Relaxed point defects in GePdO4Cu2 (C2/m)

Each is one defect in a periodic cell, named by the atoms that it adds and removes. Nearby atoms may have rearranged, and its site needn't be the most stable one. Unless it was free, the lattice is the bulk crystal's, which may come from another functional.

Ge in place of one O atom (Cu20Ge11O39Pd10, charge +2), loosely relaxed in r2SCAN:
80
Lattice="-4.0184 7.2238 -5.4485 -4.0184 -7.2238 -5.4485 -11.6449 0 1.0493" pbc="T T T"
O -12.863 0.01 -9.651
Cu -11.011 0.025 -9.513
O -9.17 0.01 -9.302
O -15.026 -1.443 -8.782
O -15.018 1.463 -8.79
Pd -8.821 -1.342 -7.911
Pd -8.096 1.151 -7.679
Pd -14.799 -2.888 -7.374
Pd -14.785 0.007 -7.4
Pd -14.799 2.895 -7.377
Cu -17.376 0.052 -7.116
O -8.737 -2.861 -6.505
O -8.757 2.901 -6.472
Cu -6.893 -5.791 -6.271
Cu -6.89 -2.86 -6.313
Cu -6.921 2.972 -6.27
Cu -6.891 5.767 -6.293
O -5.058 -5.779 -6.171
O -5.061 -2.872 -6.187
O -5.139 -0.006 -6.207
O -5.054 5.767 -6.172
Ge -7.099 -0.156 -6.101
O -5.085 2.899 -6.149
O -14.562 -4.313 -5.952
O -14.569 -1.425 -5.98
O -14.584 1.439 -5.975
O -14.555 4.314 -5.957
Cu -12.711 -4.308 -5.769
Cu -12.713 -1.426 -5.756
Cu -12.709 4.319 -5.756
O -10.861 -1.402 -5.65
Cu -12.725 1.438 -5.744
O -10.873 -4.322 -5.645
O -10.876 1.41 -5.637
O -10.883 4.341 -5.628
Ge -4.104 -4.333 -5.388
Ge -4.05 -1.476 -5.436
Ge -4.073 1.483 -5.431
Ge -4.073 4.337 -5.423
Ge -4.076 7.222 -5.442
Ge -9.854 -5.774 -4.926
Ge -9.881 -2.891 -4.926
Ge -9.878 2.901 -4.938
Ge -9.858 5.787 -4.924
Ge -10.069 0.009 -4.713
O -8.856 -4.316 -4.213
O -8.913 -1.403 -4.199
O -8.909 1.396 -4.204
O -8.89 4.338 -4.17
Cu -7.015 -4.337 -4.074
Cu -7.077 1.42 -4.072
Cu -7.059 -1.499 -4.037
Cu -7.063 4.381 -4.04
O -5.207 -1.464 -3.857
O -5.236 1.44 -3.863
O -5.192 -4.372 -3.843
O -5.227 4.349 -3.84
O -14.695 -5.779 -3.668
O -14.705 -2.887 -3.665
O -14.791 0.009 -3.685
O -14.716 2.892 -3.652
O -14.698 5.773 -3.671
Cu -12.853 -5.744 -3.595
Cu -12.869 -2.881 -3.553
Cu -12.859 5.774 -3.57
Cu -12.968 0.009 -3.514
Cu -12.872 2.885 -3.544
O -11.022 -2.873 -3.327
O -11.022 2.876 -3.321
O -11.137 0.001 -3.228
Pd -4.985 -2.952 -2.457
Pd -4.968 -0.015 -2.454
Pd -4.981 2.911 -2.452
Pd -10.804 -1.458 -1.873
Pd -10.81 1.464 -1.867
O -4.723 -1.462 -1.067
O -4.718 1.448 -1.077
O -10.539 -0.001 -0.498
Cu -8.683 0.004 -0.326
O -6.849 0.009 -0.183

Ge in place of one O atom (Cu20Ge11O39Pd10, charge -2), relaxed in r2SCAN:
80
Lattice="-4.0184 7.2238 -5.4485 -4.0184 -7.2238 -5.4485 -11.6449 0 1.0493" pbc="T T T"
O -12.867 -0.001 -9.651
Cu -10.995 0.001 -9.517
O -9.118 0.003 -9.427
O -15.039 -1.421 -8.783
O -15.036 1.424 -8.783
Pd -8.457 -1.331 -7.818
Pd -8.486 1.329 -7.818
Pd -14.8 -2.87 -7.378
Pd -14.8 0.001 -7.377
Pd -14.799 2.873 -7.379
Ge -10.356 -0.031 -6.987
O -8.677 -2.942 -6.441
Cu -6.911 0.007 -6.407
O -8.679 2.936 -6.441
Cu -6.856 -5.786 -6.29
O -5.016 -5.758 -6.266
Cu -6.845 -2.853 -6.282
Cu -6.845 2.842 -6.285
Cu -6.857 5.786 -6.29
O -5.017 5.761 -6.265
O -5.009 -2.846 -6.235
O -5.009 2.848 -6.234
O -5.034 0.002 -6.111
O -14.543 -4.318 -5.988
O -14.56 -1.427 -5.978
O -14.559 1.429 -5.978
O -14.546 4.319 -5.988
Cu -12.692 -4.359 -5.769
Cu -12.744 -1.621 -5.758
Cu -12.743 1.621 -5.755
Cu -12.695 4.36 -5.77
O -10.953 -1.761 -5.739
O -10.953 1.75 -5.722
O -10.854 -4.428 -5.638
O -10.856 4.427 -5.639
Ge -4.081 -4.316 -5.448
Ge -4.03 -1.434 -5.439
Ge -4.029 1.437 -5.439
Ge -4.085 4.318 -5.446
Ge -9.845 -5.809 -4.919
Ge -9.849 -2.971 -4.931
Ge -9.853 2.971 -4.931
Ge -9.847 5.809 -4.92
Ge -9.563 0.005 -4.695
O -8.869 -4.398 -4.151
O -8.872 4.397 -4.153
Cu -7.023 -4.377 -4.099
Cu -6.986 -1.526 -4.076
Cu -6.985 1.528 -4.075
Cu -7.026 4.378 -4.099
O -8.827 -1.601 -4.032
O -8.825 1.602 -4.03
O -5.205 -4.273 -3.948
O -5.144 -1.456 -3.854
O -5.143 1.457 -3.855
O -5.209 4.276 -3.946
O -14.682 -5.756 -3.715
O -14.677 -2.885 -3.69
O -14.639 0.001 -3.673
O -14.678 2.889 -3.688
O -14.686 5.758 -3.712
Cu -12.856 -5.766 -3.574
Cu -12.848 -2.925 -3.553
Cu -12.791 -0.001 -3.642
Cu -12.849 2.934 -3.552
Cu -12.86 5.772 -3.573
O -11.007 -2.921 -3.326
O -10.939 0.001 -3.347
O -11.009 2.925 -3.323
Pd -4.923 -2.925 -2.46
Pd -4.912 0 -2.46
Pd -4.923 2.924 -2.46
Pd -10.764 -1.458 -1.933
Pd -10.765 1.46 -1.933
O -4.686 -1.449 -1.061
O -4.685 1.448 -1.061
O -10.513 -0.001 -0.551
Cu -8.67 0.001 -0.314
O -6.834 0.001 -0.208
Ge -0.037 0.002 -0.032

Ge in place of one O atom (Cu20Ge11O39Pd10, charge +1, atomic moments summing to 1 μB), loosely relaxed in r2SCAN:
80
Lattice="-4.0184 7.2238 -5.4485 -4.0184 -7.2238 -5.4485 -11.6449 0 1.0493" pbc="T T T"
Ge -8.125 -0.002 -10.886
O -12.865 0.001 -9.644
Cu -11.007 0.008 -9.501
O -9.169 0.027 -9.329
O -15.031 -1.451 -8.785
O -15.032 1.453 -8.781
Pd -8.64 -1.263 -7.81
Pd -7.987 1.266 -7.767
Pd -14.8 -2.894 -7.378
Pd -14.791 -0.002 -7.399
Pd -14.803 2.89 -7.371
Cu -17.402 -0.029 -7.125
O -8.748 -2.901 -6.466
O -8.753 2.922 -6.465
Cu -6.902 -5.784 -6.276
Cu -6.896 -2.877 -6.307
Cu -6.897 5.769 -6.29
O -5.064 -5.769 -6.201
O -5.063 -2.869 -6.195
O -5.121 -0.013 -6.204
O -5.073 2.892 -6.167
Cu -6.914 2.99 -6.243
O -5.058 5.762 -6.196
Ge -7.145 -0.09 -6.131
O -14.564 -4.313 -5.959
O -14.568 -1.432 -5.983
O -14.576 1.43 -5.977
O -14.557 4.31 -5.957
Cu -12.718 -4.318 -5.75
Cu -12.717 -1.433 -5.755
Cu -12.717 1.426 -5.761
Cu -12.712 4.313 -5.766
O -10.885 -4.336 -5.623
O -10.872 -1.416 -5.636
O -10.87 1.403 -5.647
O -10.885 4.338 -5.628
Ge -4.119 -4.327 -5.403
Ge -4.061 -1.467 -5.438
Ge -4.074 1.472 -5.436
Ge -4.092 4.335 -5.406
Ge -9.856 -5.782 -4.916
Ge -9.881 -2.904 -4.917
Ge -9.873 2.897 -4.942
Ge -9.856 5.782 -4.922
Ge -10.063 -0.002 -4.721
O -8.872 -4.336 -4.177
O -8.924 -1.415 -4.182
O -8.916 1.396 -4.204
O -8.888 4.338 -4.163
Cu -7.025 -4.348 -4.066
Cu -7.075 1.433 -4.071
Cu -7.066 -1.486 -4.045
Cu -7.051 4.383 -4.04
O -5.197 -4.361 -3.853
O -5.21 -1.459 -3.863
O -5.226 1.452 -3.866
O -5.213 4.355 -3.848
O -14.705 -5.767 -3.688
O -14.713 -2.884 -3.673
O -14.779 0.005 -3.68
O -14.711 2.884 -3.664
O -14.697 5.774 -3.69
Cu -12.869 -5.75 -3.563
Cu -12.87 2.876 -3.559
Cu -12.862 5.759 -3.591
Cu -12.88 -2.885 -3.546
Cu -12.96 0.006 -3.514
O -11.032 -2.879 -3.317
O -11.023 2.872 -3.328
O -11.131 -0.001 -3.232
Pd -4.987 -2.941 -2.46
Pd -4.973 -0.005 -2.458
Pd -4.988 2.928 -2.451
Pd -10.81 -1.461 -1.867
Pd -10.808 1.462 -1.871
O -4.732 -1.454 -1.066
O -4.733 1.45 -1.068
O -10.545 0.002 -0.498
Cu -8.69 0.006 -0.315
O -6.855 0.003 -0.174

Ge in place of one O atom (Cu20Ge11O39Pd10, charge -1, atomic moments summing to 1 μB), loosely relaxed in r2SCAN:
80
Lattice="-4.0184 7.2238 -5.4485 -4.0184 -7.2238 -5.4485 -11.6449 0 1.0493" pbc="T T T"
O -12.861 -0.001 -9.681
Cu -10.995 0 -9.589
O -9.114 0.002 -9.429
O -15.021 -1.427 -8.8
O -15.02 1.429 -8.8
Pd -8.652 -1.297 -7.87
Pd -8.657 1.297 -7.867
Pd -14.799 -2.875 -7.393
Pd -14.791 0.001 -7.396
Pd -14.798 2.875 -7.392
Ge -10.629 -0.002 -6.971
O -8.693 -2.872 -6.454
O -8.694 2.871 -6.453
Cu -6.856 -5.779 -6.313
Cu -6.857 -2.856 -6.288
Cu -7.054 0.001 -6.251
Cu -6.857 2.853 -6.289
Cu -6.856 5.778 -6.312
O -5.018 -5.766 -6.245
O -5.028 -2.863 -6.213
O -5.028 2.866 -6.211
O -5.019 5.767 -6.243
O -5.096 0.001 -6.093
O -14.546 -4.319 -6.001
O -14.569 -1.432 -5.996
O -14.569 1.433 -5.995
O -14.547 4.32 -6.001
Cu -12.693 -4.342 -5.779
Cu -12.693 4.343 -5.779
Cu -12.733 -1.576 -5.739
O -10.902 -1.605 -5.67
Cu -12.734 1.573 -5.733
O -10.903 1.606 -5.67
O -10.85 4.381 -5.65
O -10.849 -4.381 -5.65
Ge -4.059 -4.322 -5.458
Ge -4.042 -1.433 -5.454
Ge -4.042 1.434 -5.453
Ge -4.06 4.323 -5.458
Ge -9.846 -5.802 -4.939
Ge -9.835 -2.954 -4.904
Ge -9.836 2.954 -4.905
Ge -9.847 5.8 -4.939
Ge -9.346 -0.001 -4.663
O -8.851 -4.408 -4.182
O -8.852 4.406 -4.181
Cu -7.008 -4.378 -4.094
Cu -7.009 4.38 -4.093
Cu -6.953 -1.612 -4.016
Cu -6.955 1.61 -4.017
O -5.177 -4.306 -3.918
O -8.79 -1.686 -3.943
O -8.79 1.684 -3.945
O -5.177 4.308 -3.915
O -5.113 -1.468 -3.84
O -5.115 1.469 -3.839
O -14.669 -5.765 -3.72
O -14.677 -2.886 -3.706
O -14.638 0 -3.718
O -14.678 2.887 -3.704
O -14.67 5.766 -3.72
Cu -12.84 -5.77 -3.588
Cu -12.853 -2.913 -3.558
Cu -12.773 -0.002 -3.626
Cu -12.854 2.918 -3.557
Cu -12.842 5.773 -3.585
O -10.906 0.001 -3.354
O -11.016 -2.918 -3.342
O -11.017 2.919 -3.343
Pd -4.902 -2.945 -2.453
Pd -4.901 -0.001 -2.462
Pd -4.902 2.944 -2.452
Pd -10.765 -1.453 -1.955
Pd -10.765 1.454 -1.955
O -4.684 -1.46 -1.077
O -4.684 1.457 -1.077
O -10.507 -0.001 -0.567
Cu -8.666 0 -0.33
O -6.832 0 -0.23
Ge -11.65 0.001 0.992

Ge in place of one Cu atom (Cu19Ge11O40Pd10, charge +1), loosely relaxed in r2SCAN:
80
Lattice="-4.0184 7.2238 -5.4485 -4.0184 -7.2238 -5.4485 -11.6449 0 1.0493" pbc="T T T"
O -12.869 -0.001 -9.665
Cu -11.044 0.001 -9.555
O -9.211 0.001 -9.321
O -14.996 -1.444 -8.788
O -14.996 1.446 -8.788
Pd -9.004 -1.451 -7.931
Pd -9.002 1.452 -7.932
Pd -14.751 -2.887 -7.385
Pd -14.75 0 -7.389
Pd -14.751 2.887 -7.385
O -8.913 0.001 -6.551
O -8.707 -2.885 -6.532
O -8.707 2.884 -6.532
Cu -6.859 -5.777 -6.297
Cu -6.848 -2.83 -6.318
Cu -6.847 2.83 -6.319
Cu -6.859 5.777 -6.298
O -5.026 -5.775 -6.17
O -5.011 -2.868 -6.161
Ge -6.844 0 -6.242
O -4.911 0 -6.176
O -5.01 2.869 -6.158
O -5.026 5.776 -6.17
O -14.526 -4.33 -5.979
O -14.508 -1.447 -5.984
O -14.508 1.447 -5.984
O -14.526 4.329 -5.979
Cu -12.678 -4.335 -5.752
Cu -12.68 -1.471 -5.751
Cu -12.68 1.472 -5.752
Cu -12.679 4.333 -5.753
O -10.839 -4.338 -5.651
O -10.84 4.339 -5.65
O -10.866 -1.473 -5.611
O -10.866 1.473 -5.609
Ge -9.851 -5.78 -4.928
Ge -9.845 -2.899 -4.922
Ge -9.903 0 -4.921
Ge -9.845 2.899 -4.922
Ge -9.851 5.78 -4.928
Ge -15.661 -4.337 -4.405
Ge -15.599 -1.454 -4.388
Ge -15.598 1.454 -4.387
Ge -15.661 4.338 -4.404
O -8.832 -4.334 -4.221
O -8.828 -1.435 -4.24
O -8.828 1.435 -4.24
O -8.831 4.333 -4.221
Cu -7.004 -4.334 -4.107
Cu -7.001 -1.439 -4.111
Cu -7 1.437 -4.113
Cu -7.003 4.335 -4.108
O -5.161 -4.318 -3.875
O -5.157 -1.431 -3.876
O -5.157 1.433 -3.876
O -5.161 4.319 -3.875
O -14.674 -5.782 -3.67
O -14.651 -2.904 -3.663
O -14.651 2.903 -3.662
O -14.674 5.783 -3.67
Cu -12.83 -5.78 -3.564
O -14.632 0 -3.633
Cu -12.83 5.781 -3.564
Cu -12.81 -2.903 -3.544
Cu -12.805 0 -3.524
Cu -12.81 2.905 -3.544
O -10.96 -2.893 -3.326
O -10.96 0 -3.322
O -10.959 2.894 -3.327
Pd -4.93 -2.884 -2.472
Pd -4.916 0.001 -2.463
Pd -4.93 2.882 -2.472
Pd -10.731 -1.449 -1.927
Pd -10.731 1.449 -1.927
O -4.685 -1.447 -1.074
O -4.685 1.446 -1.073
O -10.509 -0.001 -0.531
Cu -8.661 -0.001 -0.308
O -6.823 0 -0.21
Ge -11.647 0 1.045

Pd in place of one Cu atom (Cu39Ge20O80Pd21, charge +1), relaxed in r2SCAN:
160
Lattice="1.8041 11.5581 -5.9732 -3.6082 5.779 11.9464 8.0367 -2.8895 10.897" pbc="T T T"
O 1.134 5.782 -1.588
O 1.121 8.678 -1.594
O 0.985 11.558 -1.628
Cu 2.981 8.72 -1.394
Pd 2.938 11.557 -1.382
O 0.985 1.442 0.721
O 0.991 4.336 0.716
O 0.992 7.233 0.712
O 0.987 10.123 0.708
O 0.993 12.991 0.704
Cu 2.823 4.339 0.835
Cu 2.823 7.232 0.825
Cu 2.832 10.122 0.794
O 4.679 10.125 1.05
O 4.668 7.23 1.053
Pd 4.908 5.782 2.453
Pd 4.903 8.674 2.451
Pd -0.901 4.339 2.979
Pd -0.903 7.226 2.987
Pd -0.903 10.111 2.994
Pd -0.903 13.005 2.993
O 5.157 4.337 3.854
O 5.147 7.228 3.85
O 5.154 10.113 3.853
Cu 6.995 7.208 4.083
Cu 7.001 10.108 4.079
O -0.676 2.882 4.375
O -0.664 5.776 4.382
O -0.662 8.667 4.388
O -0.664 11.559 4.39
O -0.665 14.45 4.387
Cu 1.185 2.849 4.57
Cu 1.183 5.787 4.597
Cu 1.184 8.672 4.604
Cu 1.183 11.551 4.623
Cu 1.182 14.443 4.612
O 3.103 0.002 4.703
O 3.021 2.879 4.722
O 3.015 5.777 4.718
O 3.018 8.67 4.719
O 3.019 11.558 4.722
Ge 4.053 1.452 5.445
Ge 4.016 4.335 5.438
Ge 4.011 7.223 5.443
Ge 4.012 10.115 5.447
Ge 4.014 13.003 5.448
Ge -1.798 8.668 5.974
Ge -1.801 11.558 5.975
O 5.039 0.002 6.186
O 5.023 2.898 6.17
O 5.014 5.779 6.161
O 5.006 8.667 6.162
O 5.019 11.558 6.162
Cu 6.859 2.894 6.288
Cu 6.851 5.768 6.284
Cu 6.835 8.66 6.257
O 8.702 5.773 6.508
O 8.669 8.668 6.493
O -0.804 4.324 6.682
O -0.802 7.218 6.691
O -0.803 10.113 6.697
O -0.805 13.006 6.693
O -0.818 15.896 6.698
Cu 1.034 1.432 6.755
Cu 1.026 4.33 6.789
Cu 1.029 7.22 6.807
Cu 1.028 10.109 6.819
Cu 1.032 12.997 6.803
O 2.879 1.436 7.02
O 2.87 4.329 7.02
O 2.873 7.221 7.027
O 2.876 10.114 7.031
O 2.878 13.003 7.032
Pd 8.938 4.332 7.908
Pd 8.887 7.222 7.893
Pd 8.89 10.115 7.891
Pd 3.117 0.001 8.431
Pd 3.101 2.884 8.424
Pd 3.101 5.774 8.426
Pd 3.1 8.666 8.43
Pd 3.11 11.559 8.433
Pd -2.705 7.222 8.956
Pd -2.704 10.112 8.959
O 3.349 1.445 9.826
O 3.342 4.328 9.823
O 3.327 7.219 9.826
O 3.333 10.11 9.831
O 3.35 13.003 9.834
Cu 5.193 4.342 10.05
Cu 5.194 1.451 10.063
Cu 5.167 7.212 10.066
Cu 5.175 10.106 10.07
Cu 5.2 12.997 10.053
O 7.03 -1.445 10.17
O 7.03 1.444 10.173
O 7.03 4.335 10.173
O 7.001 7.217 10.193
O 7.008 10.119 10.191
O -2.476 5.777 10.358
O -2.472 8.667 10.357
Cu -0.631 5.78 10.585
Cu -0.625 8.672 10.575
Cu -0.628 11.567 10.575
O 1.212 2.886 10.695
O 1.203 5.775 10.698
O 1.204 8.669 10.7
O 1.204 11.564 10.698
O 1.211 14.462 10.703
Ge 8.035 -0.001 10.886
Ge 8.028 2.889 10.892
Ge 8.017 5.78 10.898
Ge 7.978 8.667 10.921
Ge 8.024 11.557 10.895
Ge 2.204 4.333 11.418
Ge 2.199 7.221 11.419
Ge 2.202 10.113 11.418
Ge 2.209 13.003 11.415
O 3.21 2.89 12.135
O 3.203 5.777 12.136
O 3.196 8.666 12.141
O 3.204 11.558 12.138
O 3.214 14.442 12.147
Cu 5.045 2.901 12.245
Cu 5.05 0.013 12.256
Cu 5.036 5.779 12.271
Cu 5.028 8.661 12.272
Cu 5.044 11.555 12.252
O 6.9 0.007 12.478
O 6.892 2.896 12.479
O 6.887 5.78 12.488
O 6.877 8.669 12.495
O 6.894 11.557 12.484
Cu -0.785 4.342 12.793
Cu -0.785 7.221 12.772
O 1.066 4.334 13.008
O 1.063 7.221 13.007
O 1.06 10.117 13.004
Pd 7.133 13.001 13.881
Pd 1.311 2.889 14.405
Pd 1.322 5.779 14.406
Pd 1.305 8.67 14.401
O 1.568 4.328 15.808
O 1.571 7.232 15.804
Cu 3.407 4.336 16.036
Cu 3.413 7.235 16.02
Cu 3.399 10.112 16.021
O 5.232 1.444 16.146
O 5.239 4.336 16.149
O 5.243 7.225 16.148
O 5.233 10.113 16.149
O 5.223 12.998 16.147
Ge 6.231 2.889 16.867
Ge 6.233 11.557 16.865
Ge 6.225 14.446 16.859
Ge 0.442 4.33 17.395
Cu 3.248 2.889 18.235
Cu 3.263 5.792 18.232
O 5.097 2.887 18.454
O 5.105 5.779 18.456
O 5.097 8.668 18.458

Cu in place of one Pd atom (Cu41Ge20O80Pd19, charge -1), relaxed in r2SCAN:
160
Lattice="1.8041 11.5581 -5.9732 -3.6082 5.779 11.9464 8.0367 -2.8895 10.897" pbc="T T T"
Pd 0.904 7.236 -2.986
Pd 0.902 10.15 -2.989
O 1.143 5.786 -1.582
O 1.139 8.686 -1.584
O 1.148 11.552 -1.571
Cu 2.986 8.677 -1.354
Cu 2.985 11.55 -1.369
Ge 0.004 8.669 0.001
Ge 0.027 11.557 -0.027
O 0.989 1.444 0.739
O 0.998 4.34 0.718
O 0.998 7.221 0.725
O 0.994 10.101 0.748
O 1.001 13.003 0.733
Cu 2.83 4.341 0.836
Cu 2.833 7.22 0.839
Cu 2.834 10.105 0.837
O 4.684 7.223 1.059
O 4.684 10.115 1.059
Pd 4.921 5.778 2.46
Pd 4.922 8.668 2.461
Cu -0.87 1.429 2.983
Pd -0.903 4.3 2.987
O 5.156 4.335 3.863
O 5.158 7.221 3.864
O 5.156 10.114 3.863
Cu 7.008 7.21 4.093
Cu 7.006 10.11 4.085
O -0.662 2.888 4.396
O -0.669 5.766 4.391
O -0.668 8.668 4.39
O -0.665 11.552 4.385
O -0.662 14.44 4.381
Cu 1.174 2.896 4.614
Cu 1.181 5.779 4.601
Cu 1.182 8.667 4.604
Cu 1.182 11.549 4.619
Cu 1.184 14.44 4.602
O 3.02 0.001 4.727
O 3.016 2.892 4.728
O 3.019 5.781 4.726
O 3.019 8.669 4.728
O 3.019 11.557 4.729
Ge 9.814 8.667 4.947
Ge 4.018 -1.443 5.448
Ge 4.016 1.448 5.447
Ge 4.016 4.335 5.448
Ge 4.019 7.224 5.448
Ge 4.021 10.113 5.45
Ge -1.777 2.889 5.945
Ge -1.802 5.78 5.977
Ge -1.805 8.67 5.974
Ge -1.804 11.558 5.972
O 5.018 0.003 6.167
O 5.017 2.891 6.169
O 5.016 5.778 6.17
O 5.019 8.668 6.168
O 5.019 11.558 6.169
Cu 6.854 2.895 6.293
Cu 6.854 5.781 6.294
Cu 6.86 8.661 6.278
O 8.705 5.793 6.505
O 8.696 8.665 6.492
O -0.81 4.348 6.718
O -0.804 7.23 6.696
O -0.805 10.114 6.696
O -0.803 13 6.69
O -0.804 15.885 6.686
Cu 1.031 1.449 6.812
Cu 1.028 4.349 6.801
Cu 1.03 7.224 6.809
Cu 1.031 10.106 6.815
Cu 1.033 12.997 6.8
O 2.88 1.446 7.033
O 2.878 4.338 7.032
O 2.879 7.225 7.033
O 2.881 10.113 7.034
O 2.88 13.002 7.034
Pd 3.116 0.001 8.435
Pd 3.114 2.892 8.435
Pd 3.115 5.781 8.435
Pd 3.118 8.668 8.438
Pd 3.119 11.557 8.438
Pd -2.706 4.334 8.959
Pd -2.706 7.23 8.97
Pd -2.703 10.119 8.968
O 3.352 1.445 9.837
O 3.352 4.337 9.837
O 3.355 7.222 9.839
O 3.361 10.112 9.842
O 3.358 13.004 9.837
Cu 5.202 1.453 10.061
Cu 5.204 4.34 10.058
Cu 5.206 7.22 10.061
Cu 5.212 10.111 10.073
Cu 5.206 13.001 10.059
O 7.036 -1.444 10.163
O 7.041 1.457 10.152
O 7.038 4.338 10.173
O 7.038 7.219 10.18
O 7.046 10.112 10.158
O -2.478 5.779 10.366
O -2.474 8.674 10.371
Cu -0.631 5.784 10.588
Cu -0.625 8.677 10.581
Cu -0.617 11.565 10.58
O 1.215 2.888 10.7
O 1.21 5.78 10.699
O 1.215 8.672 10.698
O 1.22 11.559 10.699
O 1.217 14.447 10.702
Ge 8.008 0.001 10.926
Ge 8.032 2.89 10.897
Ge 2.216 1.444 11.422
Ge 2.21 4.335 11.42
Ge 2.21 7.225 11.42
Ge 2.217 10.113 11.422
Ge 2.218 13.003 11.422
O 3.211 2.891 12.141
O 3.207 5.78 12.144
O 3.213 8.667 12.145
O 3.218 11.558 12.143
O 3.213 14.45 12.143
Cu 5.056 0.007 12.267
Cu 5.05 2.883 12.251
Cu 5.045 5.775 12.264
Cu 5.052 8.662 12.262
Cu 5.06 11.553 12.254
O 6.894 -0.002 12.477
O 6.897 2.873 12.48
O 6.892 5.773 12.48
O 6.902 8.664 12.473
O 6.907 11.559 12.475
Cu -0.778 4.337 12.784
Cu -0.784 7.226 12.77
O 1.071 4.335 13.006
O 1.066 7.226 13.001
O 1.072 10.116 13.004
Pd 7.131 4.322 13.883
Pd 7.131 7.218 13.876
Pd 7.135 10.109 13.872
Pd 1.312 2.89 14.408
Pd 1.309 5.781 14.406
Pd 1.31 8.67 14.405
O 1.548 4.337 15.809
O 1.547 7.226 15.808
Cu 3.395 4.34 16.043
Cu 3.398 7.232 16.028
Cu 3.397 10.115 16.033
O 5.233 7.224 16.147
O 5.232 10.107 16.147
O 5.239 12.988 16.121
O 5.233 1.452 16.156
O 5.231 4.338 16.154
Ge 6.23 11.558 16.866
Cu 3.245 2.897 18.241
Cu 3.247 5.791 18.224
O 5.091 2.897 18.462
O 5.093 5.787 18.458
O 5.096 8.67 18.453

One Cu vacancy (Cu39Ge20O80Pd20, charge -1), relaxed in r2SCAN:
159
Lattice="1.8041 11.5581 -5.9732 -3.6082 5.779 11.9464 8.0367 -2.8895 10.897" pbc="T T T"
Ge 1.801 11.559 -5.962
Pd 0.913 10.121 -2.963
Pd 0.914 12.994 -2.962
O 1.138 5.779 -1.589
O 1.142 8.659 -1.585
O 1.136 11.557 -1.6
Cu 2.984 8.633 -1.362
Ge 0.038 11.557 -0.073
Ge 0.004 8.667 -0.007
O 1.003 1.449 0.714
O 1 4.336 0.717
O 0.995 7.216 0.724
O 1.005 10.107 0.699
O 1.003 13.007 0.702
Cu 2.836 4.341 0.836
Cu 2.833 7.223 0.84
Cu 2.835 10.106 0.819
O 4.684 7.221 1.063
O 4.669 10.105 1.073
Pd 4.925 5.779 2.464
Pd 4.917 8.664 2.464
Pd 4.905 11.556 2.461
O 5.161 4.334 3.862
O 5.163 7.218 3.871
O 5.159 10.109 3.869
Cu 7.009 7.217 4.104
Cu 7.008 10.107 4.082
O -0.662 2.896 4.392
O -0.667 5.782 4.388
O -0.664 8.669 4.382
O -0.66 11.554 4.379
O -0.666 14.442 4.38
Cu 1.183 2.922 4.618
Cu 1.186 5.776 4.606
Cu 1.186 8.664 4.604
Cu 1.185 11.549 4.617
Cu 1.183 14.441 4.603
O 3.013 2.898 4.723
O 3.022 5.777 4.729
O 3.022 8.662 4.734
O 3.02 11.552 4.734
O 2.993 0.001 4.768
Ge 3.979 -1.408 5.43
Ge 3.979 1.409 5.431
Ge 4.019 4.319 5.449
Ge 4.025 10.107 5.449
Ge 4.024 7.214 5.451
Ge -1.8 2.89 5.97
Ge -1.803 8.67 5.967
Ge -1.805 14.447 5.974
O 5.035 0.001 6.191
O 5.004 2.872 6.159
O 5.02 5.769 6.176
O 5.023 8.661 6.174
O 5.019 11.556 6.173
Cu 6.839 2.878 6.283
Cu 6.857 5.771 6.298
Cu 6.864 8.665 6.294
O 8.708 5.781 6.505
O 8.712 8.669 6.511
O -0.81 4.344 6.699
O -0.806 7.226 6.692
O -0.805 10.114 6.69
O -0.803 12.997 6.687
O -0.801 15.889 6.686
Cu 1.027 1.449 6.811
Cu 1.029 4.335 6.801
Cu 1.03 7.22 6.809
Cu 1.03 10.107 6.812
Cu 1.034 12.996 6.8
O 2.863 1.45 7.049
O 2.878 4.335 7.037
O 2.88 7.222 7.036
O 2.88 10.11 7.035
O 2.88 13.001 7.031
Pd 8.935 4.336 7.906
Pd 3.11 2.89 8.438
Pd 3.117 5.778 8.435
Pd 3.116 8.668 8.436
Pd 3.117 11.558 8.434
Pd -2.707 7.227 8.96
O 3.351 1.443 9.841
O 3.354 4.338 9.841
O 3.352 7.223 9.836
O 3.355 10.114 9.835
O 3.355 13.003 9.83
Cu 5.198 1.447 10.063
Cu 5.204 4.338 10.054
Cu 5.201 7.214 10.054
Cu 5.2 10.118 10.071
Cu 5.203 13.004 10.057
O 7.04 -1.445 10.172
O 7.036 1.445 10.172
O 7.038 4.329 10.171
O 7.027 7.204 10.176
O 7.028 10.132 10.179
O -2.473 5.781 10.361
O -2.469 8.674 10.358
Cu -0.625 5.786 10.591
Cu -0.618 8.68 10.577
Cu -0.619 11.565 10.578
O 1.214 2.889 10.701
O 1.214 5.785 10.7
O 1.219 8.677 10.697
O 1.218 11.561 10.699
O 1.207 14.439 10.695
Ge 8.032 0 10.902
Ge 8.036 2.889 10.894
Ge 2.216 1.442 11.42
Ge 2.212 4.337 11.421
Ge 2.215 7.231 11.423
Ge 2.218 10.122 11.423
Ge 2.213 13.018 11.42
O 3.211 2.891 12.142
O 3.213 5.783 12.14
O 3.223 8.674 12.139
O 3.219 11.566 12.141
O 3.2 14.465 12.128
Cu 5.047 2.891 12.246
Cu 5.053 -0.001 12.266
Cu 5.05 5.78 12.259
Cu 5.065 8.663 12.254
Cu 5.055 11.558 12.256
O 6.902 -0.002 12.482
O 6.895 2.886 12.479
O 6.9 5.774 12.479
O 6.915 8.666 12.466
O 6.902 11.562 12.484
Cu -0.774 4.338 12.787
Cu -0.771 7.236 12.771
O 1.073 4.336 13.002
O 1.076 7.232 13.001
O 1.078 10.119 13.004
Pd 7.132 1.442 13.885
Pd 7.134 4.331 13.879
Pd 7.138 7.226 13.868
Pd 7.138 10.106 13.869
Pd 1.317 2.891 14.404
Pd 1.315 5.782 14.405
Pd 1.321 8.672 14.405
O 1.549 4.334 15.795
O 1.552 7.228 15.795
Cu 3.391 4.341 16.039
Cu 3.397 7.229 16.025
Cu 3.4 10.111 16.034
O 5.232 1.451 16.149
O 5.23 4.337 16.149
O 5.235 7.223 16.143
O 5.237 10.111 16.142
O 5.238 13.002 16.146
Ge 6.228 2.891 16.871
Ge 6.232 8.668 16.863
Cu 3.229 2.908 18.238
Cu 3.249 5.788 18.232
O 5.086 8.67 18.446
O 5.082 2.894 18.457
O 5.098 5.782 18.452
Pd 5.327 1.447 19.857
Pd 5.331 7.228 19.852
